Relaxed surfaces of CuRb2SbSe4 (I-4)

Miller indices refer to the conventional cell with roughly a = 7.7 Å, c = 8.7 Å. A slab's termination, or an adsorbate's site, needn't be the most stable one. Unless it was free, the lattice is the bulk crystal's, which may come from another functional.

A (100) slab (3 Cu, 6 Rb, 3 Sb and 12 Se atoms), relaxed in r2SCAN with the first 10 atoms held:
24
Lattice="7.6978 0 0 0 8.5472 0 0 0 27.3469" pbc="T T F"
Se 4.953 5.09 11.699
Se 6.593 0.816 11.799
Se 1.875 3.458 12.569
Rb 3.849 0 13.673
Sb 0 2.137 13.673
Cu 3.849 4.274 13.673
Rb 0 6.41 13.673
Se 5.823 3.458 14.778
Se 1.104 0.816 15.548
Se 2.745 5.09 15.648
Se 3.073 4.763 8.027
Se 5.828 7.554 8.614
Rb 0.01 4.562 9.532
Sb 3.896 6.297 9.737
Rb 3.933 2.026 9.892
Cu 7.513 8 10.138
Se 2.035 7.773 10.767
Se 5.663 7.773 16.579
Cu 0.185 8 17.209
Rb 3.765 2.026 17.455
Sb 3.802 6.297 17.61
Rb 7.687 4.562 17.815
Se 1.87 7.554 18.733
Se 4.625 4.763 19.32

A (101) slab (6 Cu, 12 Rb, 6 Sb and 24 Se atoms), relaxed in r2SCAN with the first 26 atoms held:
48
Lattice="6.9204 0 0 1.6422 12.7948 0 0 0 33.0598" pbc="T T F"
Cu 1.642 3.532 12.24
Cu 5.923 9.93 12.24
Se 3.858 4.425 12.514
Se 8.14 10.822 12.514
Rb 5.102 1.217 13.67
Rb 2.463 7.614 13.67
Se 1.622 2.217 14.253
Se 5.903 8.614 14.253
Rb 5.923 5.298 15.1
Rb 3.284 11.696 15.1
Sb 2.463 2.983 16.53
Sb 6.745 9.38 16.53
Se 2.076 5.498 16.593
Se 6.357 11.895 16.593
Se 4.936 2.657 17.039
Se 2.297 9.054 17.039
Cu 5.923 0.667 17.96
Cu 3.284 7.065 17.96
Se 1.219 1.56 18.234
Se 5.5 7.957 18.234
Rb 6.745 4.749 19.39
Rb 4.105 11.146 19.39
Se 3.264 5.749 19.973
Se 7.546 12.147 19.973
Rb 3.284 2.433 20.82
Rb 7.566 8.831 20.82
Rb 1.313 4.121 8.533
Se 4.788 4.837 8.513
Se 2.064 11.766 8.476
Rb 4.556 1.17 9.076
Rb 1.207 8.683 9.685
Sb 5.148 5.788 10.806
Se 4.691 8.305 10.804
Sb 2.555 12.257 10.845
Se 0.36 1.951 10.981
Se 7.603 5.624 11.46
Se 4.97 11.979 11.523
Sb 6.698 0.037 22.281
Sb 4.079 6.431 22.296
Se 6.246 2.559 22.542
Se 3.616 8.941 22.521
Se 6.552 6.259 22.747
Se 3.91 12.581 22.689
Cu 0.795 4.275 23.037
Cu 5.131 10.593 23.065
Se 2.948 4.67 23.783
Se 7.19 11.257 23.916
Rb 4.043 1.593 24.978

A (301) slab (5 Cu, 10 Rb, 5 Sb and 20 Se atoms), relaxed in r2SCAN with the first 15 atoms held:
40
Lattice="7.6978 0 0 3.8489 13.386 0 0 0 27.8456" pbc="T T F"
Cu 3.849 11.173 11.7
Rb 7.698 13.219 12.314
Se 8.802 7.322 12.501
Se 5.823 10.074 12.523
Rb 7.698 1.88 12.929
Se 5.723 5.509 12.865
Sb 3.849 3.926 13.543
Se 10.442 11.387 13.825
Cu 7.698 5.973 14.157
Rb 3.849 8.019 14.772
Se 4.953 2.122 14.959
Se 1.974 4.874 14.98
Se 1.875 0.309 15.323
Rb 7.698 10.066 15.386
Sb 3.849 12.113 16.001
Se 1.831 2.182 7.91
Rb 7.507 12.27 8.053
Sb 7.544 0.621 8.501
Se 6.908 8.28 8.905
Cu 3.576 2.222 9.446
Rb 7.716 4.89 9.851
Se 5.832 1.938 9.97
Se 4.967 12.735 10.314
Se 9.589 10.751 10.379
Rb 3.912 7.727 10.482
Sb 7.719 9.125 11.077
Se 2.681 3.221 11.396
Se 6.549 6.26 16.245
Cu 3.751 0.856 16.606
Rb 7.773 2.748 17.144
Se 5.042 10.238 17.259
Se 5.521 0.065 17.999
Se 9.46 8.658 17.981
Rb 4.02 4.717 18.343
Sb 7.656 6.865 18.463
Cu 4.016 8.543 18.523
Se 3.488 1.073 18.931
Se 8.538 4.923 19.643
Rb 7.379 11.019 19.67
Se 5.667 7.637 19.879

A (001) slab (6 Cu, 12 Rb, 6 Sb and 24 Se atoms), relaxed in r2SCAN with the first 20 atoms held:
48
Lattice="7.6978 0 0 0 15.3956 0 0 0 28.7208" pbc="T T F"
Rb 0 0 12.224
Cu 3.849 3.849 12.224
Rb 0 7.698 12.224
Cu 3.849 11.547 12.224
Se 2.745 1.875 13.04
Se 4.953 5.823 13.04
Se 2.745 9.572 13.04
Se 4.953 13.521 13.04
Sb 3.849 0 14.36
Rb 0 3.849 14.36
Sb 3.849 7.698 14.36
Rb 0 11.547 14.36
Se 5.723 1.104 15.681
Se 1.974 6.593 15.681
Se 5.723 8.802 15.681
Se 1.974 14.291 15.681
Cu 0 0 16.497
Rb 3.849 3.849 16.497
Cu 0 7.698 16.497
Rb 3.849 11.547 16.497
Se 0.775 10.024 8.361
Rb 3.878 11.417 8.516
Se 1.069 2.102 8.553
Cu 7.635 0.195 8.795
Se 6.971 5.899 8.801
Se 6.467 13.682 8.766
Rb 3.828 6.905 9.841
Sb 0.003 11.712 9.942
Sb 7.661 3.907 10.018
Rb 3.796 0.36 10.076
Se 5.857 10.543 11.287
Se 1.943 12.73 11.268
Se 5.849 2.775 11.402
Se 1.778 4.834 11.55
Se 1.096 1.999 17.239
Se 6.651 5.695 17.272
Se 6.623 13.395 17.343
Se 1.08 9.612 17.5
Rb 3.853 7.498 18.466
Sb 0.036 3.813 18.685
Sb 7.653 11.543 18.742
Rb 3.895 0.267 18.785
Se 2 4.787 19.836
Se 5.781 3.121 19.964
Cu 3.733 11.434 19.959
Se 5.715 10.374 20.067
Se 1.797 12.537 20.227
Rb 7.577 7.383 20.257
